Relaxed crystal structures

HgZnGeS4 (I-4), relaxed in r2SCAN:
{"group": "I-4", "cell": {"a": 5.716, "c": 9.973}, "sites": [["Ge", "2a", 0, 0, 0], ["Zn", "2c", 0, 0.5, 0.25], ["Hg", "2d", 0, 0.5, 0.75], ["S", "8g", 0.2209, 0.2543, 0.1118]]}

HgZn3Ge2S8 (C2), relaxed in r2SCAN:
{"group": "C2", "cell": {"a": 7.883, "b": 10.009, "c": 7.892, "beta": 89.92}, "sites": [["Hg", "2a", 0, 0.25, 0], ["Zn", "2a", 0, 0.7501, 0], ["Zn", "2b", 0, 0.2509, 0.5], ["Zn", "2b", 0, 0.7516, 0.5], ["Ge", "4c", 0.2545, 0.0006, 0.2551], ["S", "4c", 0.2653, 0.107, 0.0081], ["S", "4c", 0.2485, 0.1238, 0.4899], ["S", "4c", 0.0159, 0.8799, 0.2499], ["S", "4c", 0.4988, 0.8917, 0.2667]]}

ZnGeP2S6 (R3), relaxed in r2SCAN:
{"group": "R3", "cell": {"a": 6.144, "c": 20.292}, "sites": [["Zn", "3a", 0, 0, 0.3333], ["Ge", "3a", 0, 0, 0.667], ["P", "3a", 0, 0, 0.0546], ["P", "3a", 0, 0, 0.9459], ["S", "9b", 0.3065, 0.9754, 0.0808], ["S", "9b", 0.0226, 0.6925, 0.9195]]}

Zn2GeSe2S2 (Fmm2), relaxed in r2SCAN:
{"group": "Fmm2", "cell": {"a": 8, "b": 7.794, "c": 10.263}, "sites": [["Ge", "4a", 0, 0, 0], ["Zn", "8b", 0.25, 0.25, 0.2411], ["S", "8d", 0.2379, 0, 0.1146], ["Se", "8c", 0, 0.2577, 0.8798]]}

Zn6Ge3Se5S7 (Cm), relaxed in r2SCAN:
{"group": "Cm", "cell": {"a": 7.777, "b": 23.866, "c": 6.404, "beta": 127.09}, "sites": [["Ge", "2a", 0, 0, 0], ["Ge", "4b", 0.0025, 0.3342, 0.0063], ["Zn", "4b", 0.492, 0.0831, 0.4867], ["Zn", "4b", 0.4943, 0.4194, 0.4936], ["Zn", "4b", 0.4925, 0.7491, 0.4885], ["S", "4b", 0.1159, 0.0788, 0.2358], ["S", "4b", 0.116, 0.4143, 0.2336], ["S", "4b", 0.1164, 0.7458, 0.2345], ["S", "2a", 0.1188, 0, 0.7575], ["Se", "4b", 0.1399, 0.3332, 0.7646], ["Se", "2a", 0.6235, 0, 0.7676], ["Se", "4b", 0.6246, 0.3348, 0.767]]}

Zn6Ge3Se5S7 (P1), relaxed in r2SCAN:
{"group": "P1", "cell": {"a": 5.478, "b": 5.47, "c": 15.564, "alpha": 89.82, "beta": 89.77, "gamma": 90.24}, "sites": [["Ge", "1a", 0, 0, 0], ["Ge", "1a", -0.0027, 0.5002, 0.167], ["Ge", "1a", 0.5013, 0.0029, 0.8345], ["Zn", "1a", 0.0025, 0.012, 0.333], ["Zn", "1a", 0.5107, 0.5031, 0.3358], ["Zn", "1a", 0.0064, 0.5074, 0.5014], ["Zn", "1a", 0.5046, 0.0053, 0.5073], ["Zn", "1a", 0.0031, 0.0053, 0.6759], ["Zn", "1a", 0.5041, 0.5044, 0.6726], ["Se", "1a", 0.2602, 0.2599, 0.0808], ["Se", "1a", 0.7349, 0.7466, 0.0826], ["Se", "1a", 0.2546, 0.7375, 0.9182], ["Se", "1a", 0.7462, 0.265, 0.9189], ["Se", "1a", 0.2684, 0.7624, 0.2417], ["S", "1a", 0.7528, 0.2594, 0.247], ["S", "1a", 0.7452, 0.7546, 0.7593], ["S", "1a", 0.26, 0.2536, 0.7593], ["S", "1a", 0.2592, 0.2517, 0.4197], ["S", "1a", 0.7532, 0.7621, 0.4196], ["S", "1a", 0.2486, 0.7522, 0.5898], ["S", "1a", 0.7603, 0.2588, 0.5891]]}

Zn6Ge3Se5S7 (P2221), relaxed in r2SCAN:
{"group": "P222_1", "cell": {"a": 5.484, "b": 31.239, "c": 5.443}, "sites": [["Ge", "2c", 0, 0.042, 0.25], ["Ge", "2d", 0.5, 0.1257, 0.25], ["Ge", "2d", 0.5, 0.7919, 0.25], ["Zn", "2c", 0, 0.7114, 0.25], ["Zn", "2d", 0.5, 0.2873, 0.25], ["Zn", "2c", 0, 0.3736, 0.25], ["Zn", "2d", 0.5, 0.628, 0.25], ["Zn", "2c", 0, 0.5424, 0.25], ["Zn", "2d", 0.5, 0.4576, 0.25], ["Se", "2a", 0.2609, 0, 0], ["Se", "4e", 0.2509, 0.0836, 0.512], ["Se", "4e", 0.2354, 0.1662, -0.0055], ["S", "4e", 0.7498, 0.2455, -0.0057], ["S", "4e", 0.2479, 0.3304, 0.0045], ["S", "4e", 0.2513, 0.4152, 0.5015], ["S", "2b", 0.2497, 0.5, 0]]}
